Relaxed crystal structures

Y3ScO6 (R-3), relaxed in HSE06:
{"group": "R-3", "cell": {"a": 9.418, "c": 10.955}, "sites": [["Y", "18f", 0.0412, 0.2669, 0.2061], ["Sc", "3a", 0, 0, 0], ["Sc", "3b", 0, 0, 0.5], ["O", "18f", 0.0277, 0.1855, 0.8795], ["O", "18f", 0.0279, 0.2096, 0.4035]]}

Y2O3 (R-3), relaxed in HSE06:
{"group": "R-3", "cell": {"a": 9.568, "c": 11.272}, "sites": [["Y", "18f", 0.0389, 0.2657, 0.2097], ["Y", "3a", 0, 0, 0], ["Y", "3b", 0, 0, 0.5], ["O", "18f", 0.0278, 0.1877, 0.8703], ["O", "18f", 0.0266, 0.2187, 0.4029]]}
